Relaxed structures from a DFT study of interstitial O in amorphous In-Ga-Zn oxide (In:Ga:Zn = 2:1:3)

They can include metastable forms and reference structures, such as a clean host or a free molecule. Learned potentials proposed many of the starting structures, and made any amorphous part.

A periodic cell (Ga12In24O91Zn36), relaxed in r2SCAN:
163
Lattice="12.759 0 0 0 12.759 0 0 0 12.759" pbc="T T T"
O 10.001 3.635 0.003
O 3.236 2.097 0.145
Zn 4.628 3.446 0.11
O 7.288 4.694 0.189
Zn 9.234 0.287 0.439
O 5.612 0.49 0.45
O 3.381 4.889 0.545
Zn 10.568 5.54 0.497
Zn 1.274 11.588 0.549
Ga 12.085 9.222 0.598
Zn 11.589 2.681 0.743
Ga 8.363 3.359 0.804
O 10.924 10.645 0.896
Zn 6.472 11.503 0.906
In 1.295 4.948 1.033
O 0.972 9.768 1.072
O 5.985 7.066 1.167
O 5.214 10.03 1.205
Zn 2.258 8.434 1.334
O 11.466 7.728 1.412
Zn 1.801 1.876 1.466
O 12.043 4.63 1.487
Zn 6.237 5.252 1.775
Zn 9.525 7.963 1.767
O 1.114 0.153 1.893
O 5.382 3.381 1.949
O 9.268 6.058 1.873
O 1.606 6.739 2.175
Zn 5.528 8.447 2.344
O 9.169 12.498 2.271
In 5.753 1.322 2.377
O 8.218 2.55 2.45
O 1.679 3.543 2.645
Zn 4.258 10.864 2.596
Ga 10.201 11.033 2.559
O 11.52 2.044 2.686
Zn 12.534 7.356 2.935
O 3.485 8.549 2.945
O 5.88 11.971 2.883
O 3.66 1.371 2.98
Zn 9.738 1.397 3.035
O 9.417 9.443 3
In 3.686 3.531 3.212
Zn 12.655 0.516 3.318
Ga 2.975 6.793 3.418
In 11.767 4.071 3.495
O 4.257 5.537 3.547
O 7.12 5.01 3.624
Ga 8.841 5.716 3.57
O 2.885 11.186 3.776
O 6.672 8.798 3.887
O 11.371 11.682 3.901
O 0.294 8.943 3.978
Ga 2.87 0.231 4.182
O 12.213 5.992 4.198
O 6.358 1.482 4.397
O 9.716 4.315 4.5
In 7.899 3.002 4.551
Zn 5.862 5.981 4.656
O 5.788 7.926 4.705
In 2.222 9.393 4.716
O 1.279 0.943 4.814
O 9.132 6.998 4.824
In 8.626 9.014 4.919
Ga 12.048 10.143 4.902
In 6.204 12.091 4.928
O 9.453 1.458 5.013
O 2.357 7.068 5.134
O 8.113 11.186 5.183
O 12.361 3.331 5.301
O 3.603 3.302 5.376
O 4.083 0.145 5.639
In 9.895 12.186 5.647
In 1.554 3.03 5.698
O 10.479 9.92 5.83
In 0.455 6.387 5.936
O 0.632 10.913 5.875
Zn 10.937 2.28 6.032
Zn 9.94 5.752 6.068
In 5.232 1.98 6.184
Zn 3.462 5.626 6.219
O 6.79 3.384 6.268
O 5.573 10.396 6.254
Zn 0.669 0.036 6.524
O 5.241 6.146 6.51
O 11.498 0.408 6.642
Zn 5.735 8.38 6.617
O 2.828 9.527 6.684
O 1.796 4.987 6.9
O 7.809 8.697 6.911
O 6.473 0.093 7.008
O 12.746 8.227 6.979
O 11.5 5.795 7.137
In 3.839 11.284 7.066
Zn 6.721 4.998 7.234
In 7.446 10.862 7.267
O 0.998 2.124 7.488
O 8.577 5.57 7.577
In 0.989 9.917 7.742
Zn 10.44 9.902 7.849
O 9.385 11.613 7.755
O 10.706 2.843 7.894
O 2.063 12.225 7.976
O 4.572 1.857 8.201
Ga 11.764 7.243 8.22
Zn 8.299 7.431 8.348
Zn 9.435 4.109 8.498
O 5.384 8.177 8.564
In 10.918 0.088 8.668
In 2.545 1.485 8.691
Ga 12.381 2.773 8.656
O 10.226 8.14 8.743
O 11.965 10.864 8.684
Zn 5.647 0.246 8.753
O 5.867 4.933 8.989
Zn 1.786 5.052 8.957
O 4.395 11.153 9.133
O 7.253 10.332 9.238
Ga 4.955 6.562 9.307
Zn 4.723 3.383 9.512
O 0.262 6.846 9.461
O 12.398 1.205 9.636
O 3.152 6.325 9.65
Ga 5.549 9.752 9.581
O 2.795 3.411 9.741
O 0.194 4.125 9.663
O 1.723 9.626 9.682
O 9.447 0.703 10.02
O 8.74 3.585 10.181
O 7.99 6.977 10.32
In 2.284 11.51 10.285
O 6.478 0.129 10.376
In 8.238 11.775 10.382
O 2.791 0.738 10.588
O 9.846 10.301 10.728
Zn 11.82 10.642 10.651
In 7.155 4.832 10.839
Zn 12.323 5.476 10.812
In 1.165 8.034 10.905
In 9.928 7.973 10.903
Ga 9.521 2.208 11.22
O 5.641 3.214 11.214
O 5.443 6.346 11.152
O 5.668 9.296 11.331
Zn 2.097 2.637 11.376
O 10.717 6.167 11.465
O 12.045 8.857 11.519
O 0.408 11.79 11.478
Zn 12.527 0.867 11.561
Zn 6.407 1.478 11.662
In 3.413 6.208 11.779
O 1.173 6.026 11.93
In 6.807 7.71 12.099
O 2.889 8.212 12.235
O 10.755 1.164 12.342
O 3.08 11.357 12.309
Zn 3.847 0.37 12.354
Zn 4.129 9.75 12.356
O 8.125 1.818 12.468
O 8.026 11.607 12.55
O 0.57 2.456 12.556
Zn 9.322 10.226 12.638
O 8.742 8.383 12.716

A periodic cell (Ga12In24O91Zn36), relaxed in HSE06:
163
Lattice="12.759 0 0 0 12.759 0 0 0 12.759" pbc="T T T"
O 3.249 2.097 0.13
Zn 4.617 3.466 0.14
O 7.315 4.659 0.177
Zn 9.242 0.274 0.44
O 5.611 0.506 0.47
O 3.386 4.931 0.523
Zn 10.587 5.538 0.501
Zn 1.266 11.577 0.54
Ga 12.072 9.224 0.615
Zn 11.611 2.681 0.737
Ga 8.411 3.35 0.801
O 10.904 10.634 0.913
Zn 6.466 11.518 0.925
In 1.315 4.976 1.04
O 0.971 9.753 1.047
O 6.03 7.053 1.158
O 5.212 10.036 1.197
Zn 2.266 8.426 1.314
Zn 1.806 1.875 1.444
O 11.458 7.737 1.431
O 12.07 4.635 1.495
Zn 6.328 5.242 1.756
Zn 9.515 7.958 1.763
O 1.091 0.16 1.862
O 9.272 6.047 1.881
O 5.35 3.401 1.999
O 1.609 6.751 2.184
Zn 5.552 8.447 2.31
O 9.173 12.509 2.275
In 5.679 1.31 2.394
O 8.276 2.604 2.464
O 1.707 3.549 2.603
Zn 4.249 10.823 2.619
Ga 10.18 11.033 2.57
O 11.53 2.056 2.684
O 3.512 8.544 2.908
O 5.843 11.964 2.902
O 3.626 1.354 2.982
Zn 9.752 1.402 3.044
Zn 12.531 7.365 2.952
O 9.391 9.446 2.999
Zn 12.667 0.523 3.311
In 3.667 3.516 3.259
Ga 2.946 6.844 3.445
In 11.777 4.074 3.494
O 7.12 5.031 3.623
Ga 8.854 5.71 3.577
O 4.095 5.506 3.837
O 2.862 11.176 3.782
O 6.67 8.768 3.887
O 11.342 11.689 3.911
O 0.262 8.984 3.96
Ga 2.872 0.217 4.207
O 12.247 5.979 4.202
O 6.36 1.47 4.378
In 7.897 2.993 4.54
O 9.719 4.318 4.51
Zn 5.873 5.995 4.662
O 5.797 7.934 4.69
In 2.162 9.432 4.743
O 1.279 0.921 4.824
O 9.139 7.002 4.82
In 8.623 9.011 4.915
Ga 12.017 10.157 4.906
In 6.207 12.081 4.93
O 9.447 1.46 5.017
O 2.295 7.197 5.133
O 8.11 11.187 5.181
O 12.378 3.302 5.274
O 3.587 3.16 5.379
O 4.102 0.106 5.638
In 1.553 3.02 5.723
In 9.88 12.197 5.651
O 10.458 9.918 5.829
In 0.452 6.411 5.943
O 0.601 10.906 5.889
Zn 10.937 2.284 6.034
Zn 3.475 5.694 6.101
Zn 9.937 5.75 6.074
In 5.248 1.944 6.186
O 6.776 3.374 6.234
O 5.582 10.393 6.265
Zn 0.656 0.031 6.53
O 5.263 6.161 6.531
Zn 5.758 8.371 6.618
O 11.482 0.408 6.65
O 2.802 9.562 6.694
O 1.83 5.007 6.827
O 7.821 8.7 6.909
O 6.48 0.089 7
O 12.741 8.245 6.989
O 11.51 5.83 7.129
In 3.848 11.273 7.075
Zn 6.716 4.97 7.234
In 7.451 10.859 7.258
O 1.008 2.128 7.507
O 8.576 5.555 7.576
O 9.38 11.619 7.734
In 0.979 9.923 7.754
Zn 10.432 9.905 7.846
O 10.717 2.873 7.884
O 2.07 12.232 7.973
O 4.589 1.837 8.199
Ga 11.768 7.26 8.228
Zn 8.318 7.415 8.344
Zn 9.425 4.097 8.517
O 5.397 8.17 8.572
In 10.902 0.083 8.662
In 2.57 1.473 8.672
Ga 12.382 2.777 8.657
O 11.95 10.873 8.687
Zn 5.664 0.226 8.759
O 10.226 8.139 8.757
Zn 1.83 5.019 8.902
O 5.888 4.914 9
O 4.407 11.151 9.124
O 7.243 10.368 9.227
Ga 4.976 6.545 9.292
Zn 4.735 3.363 9.521
O 0.26 6.895 9.475
O 12.351 1.219 9.633
O 0.205 4.161 9.606
O 3.18 6.286 9.622
Ga 5.558 9.748 9.572
O 2.805 3.385 9.718
O 1.701 9.646 9.691
O 9.441 0.683 10.021
O 8.731 3.568 10.195
O 7.996 6.958 10.329
In 2.26 11.519 10.288
O 6.489 0.146 10.389
In 8.226 11.773 10.401
O 2.781 0.731 10.568
O 9.827 10.294 10.729
Zn 11.804 10.634 10.651
In 7.148 4.815 10.844
Zn 12.357 5.494 10.796
In 9.925 7.954 10.909
In 1.144 8.064 10.926
O 5.444 6.341 11.144
Ga 9.523 2.188 11.219
O 5.635 3.217 11.236
O 5.679 9.287 11.318
Zn 2.108 2.618 11.362
O 10.743 6.172 11.467
O 12.031 8.863 11.538
O 0.398 11.79 11.47
Zn 12.516 0.865 11.551
Zn 6.422 1.49 11.681
In 3.404 6.217 11.74
O 1.182 6.046 11.936
In 6.808 7.702 12.076
O 2.891 8.215 12.208
Zn 3.854 0.368 12.338
O 10.75 1.16 12.337
Zn 4.14 9.755 12.339
O 3.081 11.359 12.287
O 8.143 1.814 12.481
O 0.574 2.446 12.528
Zn 9.313 10.211 12.632
O 8.023 11.599 12.56
O 8.736 8.369 12.704
O 10.031 3.631 12.75

A periodic cell (Ga12In24O91Zn36, charge -1, net moment 1 μB), relaxed in r2SCAN:
163
Lattice="12.759 0 0 0 12.759 0 0 0 12.759" pbc="T T T"
O 3.253 2.071 0.139
Zn 4.633 3.442 0.096
O 7.278 4.669 0.164
Zn 9.209 0.257 0.441
O 5.613 0.462 0.464
O 3.363 4.865 0.528
Zn 10.579 5.565 0.506
Ga 11.983 9.202 0.621
Zn 1.255 11.583 0.596
Zn 11.585 2.677 0.758
Ga 8.382 3.374 0.819
O 10.829 10.641 0.871
In 1.28 4.956 1.047
Zn 6.468 11.473 0.989
O 0.85 9.784 1.126
O 6.002 7.067 1.18
O 5.339 9.893 1.295
O 11.347 7.687 1.395
Zn 2.172 8.475 1.357
Zn 1.827 1.89 1.486
O 12.03 4.622 1.493
Zn 6.273 5.248 1.76
Zn 9.416 7.945 1.832
O 1.11 0.178 1.911
O 5.38 3.388 1.946
O 9.257 5.973 1.882
O 1.566 6.752 2.169
O 9.133 12.46 2.285
In 5.676 1.299 2.383
O 8.266 2.583 2.471
Zn 6.166 8.474 2.461
O 1.687 3.564 2.65
Ga 10.31 11.111 2.589
O 11.493 2.057 2.693
Zn 4.268 10.574 2.721
O 8.018 8.938 2.761
Zn 12.441 7.341 2.927
O 5.786 11.932 2.918
O 3.628 1.44 2.996
O 3.294 8.681 3.016
Zn 9.725 1.362 3.067
In 3.694 3.616 3.208
Zn 12.667 0.565 3.358
Ga 2.934 6.89 3.415
In 11.746 4.059 3.51
O 4.237 5.636 3.526
O 10.332 9.5 3.454
O 7.111 5.019 3.639
Ga 8.848 5.692 3.594
O 2.876 11.22 3.789
O 0.235 8.831 4.04
O 11.391 11.87 3.957
Ga 2.881 0.245 4.167
O 12.217 5.962 4.207
O 6.34 1.486 4.385
O 6.209 8.15 4.365
O 9.704 4.293 4.547
Zn 5.891 6.25 4.464
In 7.877 3.007 4.561
In 2.07 9.489 4.731
O 1.307 0.969 4.84
O 9.193 6.983 4.828
In 8.649 8.996 4.84
Ga 11.825 10.039 4.779
In 6.189 12.099 4.937
O 9.417 1.442 5.045
O 2.36 7.049 5.153
O 8.085 11.146 5.168
O 12.356 3.292 5.301
O 3.614 3.377 5.373
O 4.087 0.159 5.639
In 1.558 3.056 5.727
In 9.88 12.169 5.701
O 0.481 10.845 5.798
In 0.466 6.417 5.937
Zn 10.919 2.271 6.046
O 10.421 9.993 6.001
Zn 3.5 5.646 6.12
Zn 9.953 5.734 6.088
In 5.2 1.996 6.176
O 5.53 10.329 6.213
O 6.77 3.374 6.293
O 5.301 6.294 6.355
Zn 5.768 8.335 6.444
Zn 0.618 12.723 6.44
O 11.48 0.416 6.689
O 2.744 9.556 6.682
O 1.835 5.004 6.906
O 7.783 8.654 6.863
O 6.445 0.021 7.009
O 12.729 8.215 7.013
In 3.815 11.266 7.047
O 11.514 5.78 7.149
Zn 6.675 5.055 7.155
In 7.428 10.793 7.248
O 0.99 2.163 7.51
O 8.549 5.555 7.563
In 0.908 9.96 7.724
O 10.693 2.843 7.915
O 9.305 11.66 7.851
O 2.014 12.21 7.915
Zn 10.39 9.94 7.962
O 4.533 1.826 8.185
Ga 11.739 7.238 8.229
Zn 8.266 7.418 8.329
Zn 9.387 4.087 8.494
O 5.361 8.159 8.518
In 10.91 0.122 8.703
Zn 5.606 0.215 8.745
In 2.498 1.434 8.696
Ga 12.376 2.79 8.667
O 11.935 10.902 8.744
O 10.19 8.126 8.757
O 5.794 4.948 8.918
Zn 1.8 5.029 8.944
O 4.365 11.135 9.121
O 7.212 10.307 9.233
Ga 4.916 6.576 9.312
Zn 4.706 3.362 9.483
O 0.213 6.861 9.495
Ga 5.51 9.712 9.56
O 12.408 1.23 9.669
O 2.784 3.373 9.746
O 0.201 4.139 9.669
O 3.114 6.335 9.676
O 1.674 9.624 9.673
O 9.455 0.721 10.071
O 8.699 3.566 10.177
O 6.482 0.15 10.349
O 7.951 6.945 10.3
In 2.292 11.454 10.334
In 8.227 11.777 10.338
O 2.8 0.681 10.589
O 9.814 10.303 10.728
Zn 11.79 10.659 10.709
In 7.123 4.822 10.81
Zn 12.315 5.474 10.819
In 9.91 7.946 10.9
In 1.133 8.044 10.917
O 5.63 3.197 11.187
O 5.413 6.319 11.15
Ga 9.517 2.224 11.26
O 5.615 9.256 11.315
Zn 2.101 2.62 11.386
O 10.69 6.137 11.454
O 12.005 8.853 11.539
O 0.41 11.787 11.517
Zn 12.521 0.865 11.591
Zn 6.412 1.462 11.674
In 3.383 6.23 11.804
O 1.149 6.042 11.952
In 6.783 7.69 12.09
O 2.849 8.233 12.273
Zn 3.842 0.329 12.376
O 10.754 1.144 12.391
O 3.09 11.305 12.368
O 8.117 1.817 12.501
Zn 4.176 9.705 12.481
O 7.97 11.612 12.536
O 0.579 2.46 12.572
Zn 9.218 10.2 12.634
O 10.007 3.626 12.725
O 8.733 8.339 12.68

A periodic cell (Ga12In24O91Zn36, charge -1, net moment 1 μB), relaxed in HSE06:
163
Lattice="12.759 0 0 0 12.759 0 0 0 12.759" pbc="T T T"
O 3.259 2.062 0.121
Zn 4.617 3.449 0.117
O 7.302 4.64 0.158
Zn 9.209 0.252 0.449
O 5.606 0.473 0.474
O 3.351 4.884 0.482
Zn 10.589 5.565 0.521
Ga 11.961 9.198 0.64
Zn 1.239 11.57 0.579
Zn 11.603 2.681 0.757
Ga 8.42 3.368 0.82
O 10.82 10.641 0.885
In 1.293 4.973 1.044
Zn 6.445 11.481 0.982
O 5.987 7.032 1.137
O 0.851 9.76 1.075
Zn 2.174 8.462 1.345
O 5.297 9.914 1.273
O 11.325 7.697 1.423
Zn 1.827 1.885 1.46
O 12.052 4.631 1.505
Zn 6.334 5.234 1.742
Zn 9.38 7.928 1.849
O 1.079 0.183 1.871
O 9.252 5.958 1.899
O 5.351 3.39 1.979
O 1.561 6.752 2.174
O 9.152 12.476 2.294
In 5.625 1.283 2.393
Zn 6.089 8.461 2.394
O 8.316 2.622 2.483
O 1.713 3.563 2.607
Ga 10.318 11.127 2.6
O 11.51 2.076 2.696
Zn 4.252 10.579 2.73
Zn 12.435 7.354 2.947
O 7.947 8.858 2.87
O 5.772 11.923 2.928
O 3.603 1.408 2.991
O 3.291 8.674 3.003
Zn 9.747 1.375 3.079
In 3.68 3.583 3.246
Zn 12.686 0.574 3.352
Ga 2.889 6.91 3.442
In 11.756 4.068 3.513
O 10.323 9.523 3.457
O 7.109 5.023 3.633
Ga 8.848 5.689 3.612
O 4.108 5.598 3.735
O 2.853 11.214 3.798
O 0.233 8.885 4.001
O 11.392 11.887 3.967
Ga 2.887 0.234 4.197
O 12.24 5.959 4.217
O 6.141 8.12 4.305
O 6.347 1.469 4.363
In 7.879 2.992 4.55
Zn 5.874 6.22 4.462
O 9.707 4.294 4.557
In 2.053 9.496 4.739
O 9.199 6.98 4.841
Ga 11.824 10.065 4.77
O 1.31 0.951 4.851
In 8.729 9.009 4.876
In 6.21 12.086 4.931
O 9.424 1.448 5.051
O 2.299 7.154 5.166
O 8.106 11.156 5.172
O 12.381 3.284 5.284
O 3.602 3.229 5.365
O 4.109 0.122 5.641
In 1.565 3.041 5.745
In 9.886 12.185 5.709
O 0.472 10.839 5.818
Zn 10.929 2.283 6.05
In 0.453 6.419 5.954
O 10.436 10.001 6.005
Zn 9.949 5.719 6.101
Zn 3.496 5.754 6.065
In 5.221 1.957 6.173
O 5.552 10.331 6.213
O 6.761 3.363 6.258
O 5.32 6.307 6.365
Zn 0.614 12.713 6.448
Zn 5.813 8.338 6.452
O 11.477 0.426 6.702
O 2.734 9.578 6.682
O 1.869 5.017 6.847
O 7.811 8.67 6.858
O 6.462 0.028 6.993
O 12.729 8.221 7.021
In 3.829 11.251 7.045
Zn 6.672 5.028 7.154
O 11.517 5.81 7.155
In 7.441 10.808 7.239
O 1.007 2.177 7.531
O 8.546 5.545 7.572
In 0.908 9.954 7.727
O 9.313 11.671 7.829
O 10.707 2.88 7.905
O 2.03 12.217 7.914
Zn 10.39 9.949 7.968
O 4.557 1.81 8.182
Ga 11.739 7.258 8.242
Zn 8.288 7.409 8.332
Zn 9.379 4.079 8.517
O 5.392 8.148 8.53
In 10.902 0.121 8.703
Zn 5.627 0.194 8.744
In 2.533 1.427 8.671
Ga 12.38 2.799 8.67
O 11.932 10.912 8.748
O 10.188 8.131 8.778
O 5.82 4.931 8.927
Zn 1.845 4.992 8.905
O 4.388 11.132 9.097
O 7.213 10.344 9.217
Ga 4.942 6.56 9.303
Zn 4.724 3.345 9.488
O 0.202 6.916 9.517
Ga 5.527 9.712 9.546
O 0.211 4.178 9.623
O 3.144 6.301 9.643
O 12.363 1.25 9.669
O 2.799 3.35 9.724
O 1.655 9.641 9.68
O 9.452 0.706 10.073
O 8.693 3.555 10.195
O 7.959 6.937 10.322
In 2.252 11.472 10.325
O 6.491 0.161 10.358
In 8.218 11.78 10.358
O 2.784 0.677 10.562
O 9.793 10.3 10.729
Zn 11.772 10.652 10.708
In 7.118 4.805 10.822
Zn 12.34 5.497 10.809
In 9.901 7.93 10.92
In 1.105 8.079 10.945
O 5.414 6.311 11.139
O 5.629 3.199 11.204
Ga 9.52 2.208 11.265
O 5.628 9.251 11.299
Zn 2.11 2.603 11.37
O 10.708 6.145 11.467
O 0.392 11.793 11.503
Zn 12.507 0.871 11.584
O 11.978 8.858 11.558
Zn 6.426 1.471 11.686
In 3.373 6.239 11.763
O 1.151 6.069 11.958
In 6.777 7.681 12.071
O 2.847 8.23 12.25
O 3.079 11.308 12.331
Zn 3.844 0.323 12.354
O 10.747 1.144 12.39
Zn 4.169 9.71 12.437
O 8.13 1.815 12.513
O 0.579 2.461 12.544
O 7.967 11.607 12.548
Zn 9.221 10.197 12.629
O 10.03 3.622 12.72
O 8.713 8.343 12.699

A periodic cell (Ga12In24O91Zn36, charge -1, net moment 1 μB), relaxed in HSE06:
163
Lattice="12.759 0 0 0 12.759 0 0 0 12.759" pbc="T T T"
O 3.186 4.671 0.033
O 3.341 2.007 0.135
Zn 4.687 3.387 0.122
O 7.511 4.747 0.175
Zn 9.118 0.383 0.476
O 5.704 0.473 0.529
Ga 11.99 9.092 0.63
Zn 10.832 5.719 0.708
Zn 1.247 11.553 0.67
Zn 11.803 2.668 0.842
O 5.514 6.963 0.873
Ga 8.641 3.52 0.974
O 10.849 10.514 0.989
In 1.364 5.025 1.078
Zn 6.58 11.505 1.105
O 0.81 9.745 1.174
Zn 2.189 8.526 1.447
O 5.558 9.82 1.422
Zn 1.989 1.859 1.53
O 12.18 4.55 1.536
O 11.263 7.627 1.535
Zn 6.403 5.325 1.714
Zn 9.334 8.096 1.783
O 5.401 3.475 1.924
O 1.148 0.185 1.968
O 9.654 4.847 2.086
O 1.612 6.784 2.239
O 7.84 6.989 2.204
O 9.11 12.495 2.265
In 5.853 1.389 2.415
Zn 6.224 8.186 2.374
O 8.11 2.458 2.461
O 1.906 3.593 2.546
Ga 10.13 11.044 2.611
O 11.43 2.034 2.722
Zn 4.456 10.519 2.871
O 3.75 1.457 3.042
Zn 12.501 7.341 3.031
O 5.868 11.974 2.986
Zn 9.649 1.364 3.12
O 3.316 8.7 3.111
O 9.213 9.543 3.065
In 3.809 3.623 3.296
Zn 12.669 0.616 3.365
Ga 8.699 5.771 3.422
In 11.455 4.12 3.513
O 4.272 5.687 3.517
Ga 2.951 6.907 3.507
O 7.058 4.923 3.733
O 2.974 11.226 3.826
O 11.29 11.677 3.948
O 0.188 8.952 4.025
Ga 2.94 0.263 4.174
O 12.231 5.931 4.239
O 6.382 8.211 4.347
O 6.327 1.531 4.472
Zn 5.929 6.296 4.491
In 7.855 3.046 4.639
O 9.609 4.271 4.726
O 9.285 6.993 4.677
In 2.084 9.539 4.75
O 1.338 0.964 4.839
In 8.444 8.895 4.907
Ga 11.935 10.139 4.955
In 6.192 12.161 5.015
O 9.401 1.399 5.083
O 12.346 3.26 5.199
O 2.313 7.032 5.207
O 8.041 11.142 5.255
O 3.575 3.417 5.429
O 4.101 0.181 5.686
In 1.515 3.067 5.75
In 9.833 12.148 5.721
O 10.392 9.909 5.897
O 0.564 10.894 5.878
Zn 10.918 2.277 6.045
Zn 9.886 5.764 6.04
In 0.441 6.363 5.99
Zn 3.472 5.62 6.178
In 5.178 2.012 6.265
O 5.26 6.327 6.34
O 5.515 10.337 6.254
O 6.748 3.353 6.396
Zn 0.671 0.035 6.508
Zn 5.711 8.346 6.495
O 11.479 0.375 6.677
O 2.764 9.568 6.695
O 7.756 8.645 6.937
O 1.804 5.012 7.003
O 11.453 5.827 7.14
O 0.014 8.224 7.051
In 3.826 11.287 7.084
O 6.421 12.757 7.1
Zn 6.608 5.07 7.181
In 7.396 10.799 7.303
O 1 2.152 7.538
O 8.499 5.583 7.553
In 0.984 9.946 7.796
O 9.34 11.608 7.843
O 10.729 2.856 7.915
Zn 10.416 9.899 7.912
O 2.033 12.204 7.942
O 4.486 1.802 8.243
Ga 11.769 7.236 8.251
Zn 9.393 4.105 8.405
Zn 8.299 7.407 8.377
O 5.295 8.138 8.567
In 10.963 0.051 8.696
Ga 12.386 2.786 8.709
O 11.972 10.851 8.721
Zn 5.547 0.209 8.842
In 2.457 1.416 8.818
O 10.237 8.125 8.796
O 5.632 4.955 8.872
Zn 1.773 5.072 9.097
O 4.376 11.091 9.157
O 7.208 10.305 9.282
Ga 4.809 6.562 9.357
Zn 4.693 3.349 9.527
O 0.207 6.783 9.523
Ga 5.513 9.677 9.593
O 12.436 1.185 9.653
O 2.763 3.366 9.773
O 0.16 4.108 9.773
O 1.651 9.58 9.779
O 3.063 6.442 9.983
O 9.534 0.697 10.081
O 8.698 3.588 10.101
O 8.06 6.964 10.325
In 8.257 11.777 10.344
O 6.572 0.206 10.364
In 2.37 11.363 10.452
O 2.959 0.537 10.584
O 9.89 10.369 10.699
Zn 11.912 10.561 10.693
In 7.179 4.797 10.845
Zn 12.251 5.459 10.926
In 1.326 7.845 10.921
In 9.978 7.913 10.933
O 5.602 6.292 11.066
Ga 9.465 2.228 11.157
O 5.697 3.217 11.205
O 5.607 9.198 11.346
Zn 12.651 0.889 11.567
Zn 2.219 2.961 11.563
O 10.603 6.079 11.622
O 12.013 8.767 11.564
O 0.445 11.772 11.565
Zn 6.476 1.476 11.735
In 6.879 7.698 12.047
O 0.886 6.179 12.149
In 3.882 6.458 12.213
Zn 3.923 0.287 12.392
O 10.79 1.179 12.444
O 2.925 8.271 12.41
O 8.177 1.952 12.511
O 10.241 3.387 12.548
O 3.148 11.263 12.492
O 8.019 11.646 12.54
O 0.676 2.378 12.581
O 8.742 8.444 12.644
Zn 4.309 9.726 12.64
Zn 9.344 10.299 12.569

A periodic cell (Ga12In24O91Zn36, charge -1, net moment 1 μB), relaxed in HSE06:
163
Lattice="12.759 0 0 0 12.759 0 0 0 12.759" pbc="T T T"
O 3.295 2.008 0.104
Zn 4.662 3.353 0.07
O 3.204 4.687 0.053
O 7.486 4.778 0.322
Zn 9.235 0.321 0.447
O 5.702 0.515 0.515
Zn 10.756 5.554 0.608
Ga 12.019 9.094 0.643
O 5.584 6.95 0.746
Zn 1.266 11.566 0.69
Zn 11.681 2.655 0.789
O 10.859 10.517 0.972
Ga 8.651 3.524 1.056
In 1.347 5.041 1.077
Zn 6.585 11.56 1.058
O 0.833 9.758 1.21
O 5.501 9.899 1.347
Zn 1.922 1.889 1.489
O 12.175 4.556 1.55
O 11.284 7.636 1.529
Zn 2.195 8.512 1.475
Zn 6.27 5.263 1.786
Zn 9.389 8.091 1.801
O 5.373 3.44 1.89
O 1.178 0.191 2.008
Zn 6.136 8.245 2.135
O 9.646 4.925 2.181
O 1.621 6.782 2.267
O 9.109 12.47 2.261
In 5.876 1.398 2.422
O 7.828 7.076 2.366
O 8.09 2.464 2.529
O 1.89 3.601 2.547
Ga 10.175 11.051 2.608
O 11.395 2.039 2.727
Zn 4.437 10.594 2.811
Zn 12.493 7.319 3.023
O 5.896 11.981 2.97
Zn 9.63 1.34 3.128
O 3.776 1.473 3.052
O 3.363 8.684 3.135
O 9.341 9.519 3.108
In 3.792 3.626 3.271
O 4.357 5.71 3.311
Zn 12.668 0.669 3.365
In 11.462 4.136 3.505
Ga 2.984 6.878 3.515
Ga 8.718 5.733 3.557
O 7.055 4.907 3.743
O 2.959 11.244 3.782
O 6.608 8.153 4.013
O 0.216 8.928 4.046
O 11.31 11.684 3.961
Ga 2.918 0.281 4.141
O 12.23 5.94 4.269
Zn 5.927 6.32 4.414
O 6.322 1.518 4.503
In 7.854 3.02 4.691
In 2.107 9.559 4.728
O 1.341 0.993 4.845
O 9.596 4.259 4.79
O 9.275 6.97 4.795
In 8.572 8.922 4.949
Ga 11.962 10.14 4.949
In 6.204 12.157 5.004
O 9.395 1.387 5.102
O 12.343 3.261 5.189
O 2.401 6.903 5.225
O 8.059 11.138 5.266
O 3.58 3.477 5.42
O 4.093 0.172 5.654
In 9.851 12.149 5.737
In 1.511 3.098 5.761
O 10.425 9.912 5.915
O 0.584 10.904 5.873
Zn 10.92 2.283 6.047
In 0.485 6.363 5.996
Zn 9.905 5.716 6.126
O 5.312 6.443 6.216
O 5.523 10.267 6.183
In 5.142 2.019 6.264
Zn 3.549 5.545 6.319
O 6.726 3.351 6.427
Zn 0.676 0.048 6.508
Zn 5.66 8.348 6.638
O 11.482 0.378 6.691
O 2.789 9.567 6.669
O 7.732 8.629 6.916
In 3.85 11.296 7.048
O 1.8 5 7.059
O 0.056 8.227 7.051
O 6.35 12.679 7.117
Zn 6.55 5.094 7.163
O 11.489 5.821 7.166
In 7.391 10.788 7.308
O 0.99 2.162 7.532
O 8.442 5.536 7.615
In 1.011 9.964 7.792
O 10.723 2.849 7.921
Zn 10.442 9.923 7.94
O 9.334 11.603 7.861
O 2.038 12.195 7.93
O 4.455 1.801 8.233
Ga 11.8 7.247 8.25
O 5.04 4.975 8.429
Zn 8.336 7.399 8.357
Zn 9.359 4.05 8.461
O 5.247 8.136 8.59
In 10.964 0.087 8.717
Ga 12.381 2.79 8.719
O 11.988 10.874 8.739
In 2.423 1.417 8.832
O 10.253 8.134 8.762
Zn 5.477 0.207 8.881
Zn 1.732 5.072 9.122
O 4.391 11.085 9.109
Ga 4.705 6.544 9.306
O 7.224 10.274 9.292
Zn 4.649 3.382 9.507
O 0.237 6.788 9.517
O 12.495 1.179 9.65
Ga 5.508 9.692 9.582
O 2.716 3.359 9.802
O 0.118 4.107 9.805
O 1.687 9.576 9.766
O 9.526 0.73 10.076
O 3.018 6.491 10.068
O 8.745 3.554 10.184
O 8.103 6.996 10.306
In 8.279 11.797 10.321
O 6.559 0.18 10.367
In 2.356 11.373 10.45
O 3.069 0.502 10.529
O 9.894 10.311 10.714
Zn 11.929 10.579 10.708
Zn 12.23 5.497 10.921
O 5.647 6.147 10.917
In 1.328 7.856 10.942
In 9.995 7.998 10.923
In 7.308 4.735 11.033
O 5.729 3.231 11.152
Ga 9.6 2.235 11.327
O 5.544 9.14 11.307
Zn 12.595 0.854 11.592
Zn 2.138 2.981 11.571
O 10.597 6.172 11.578
O 12.071 8.796 11.572
O 0.485 11.763 11.568
Zn 6.553 1.478 11.715
In 6.886 7.687 11.905
O 0.876 6.172 12.148
In 3.91 6.44 12.145
Zn 3.941 0.307 12.365
O 10.823 1.092 12.399
O 2.931 8.243 12.444
O 3.143 11.288 12.49
O 8.03 11.643 12.513
O 8.203 1.937 12.579
O 0.633 2.38 12.606
Zn 4.254 9.731 12.584
Zn 9.322 10.275 12.593
O 10.149 3.588 12.666
O 8.7 8.424 12.693
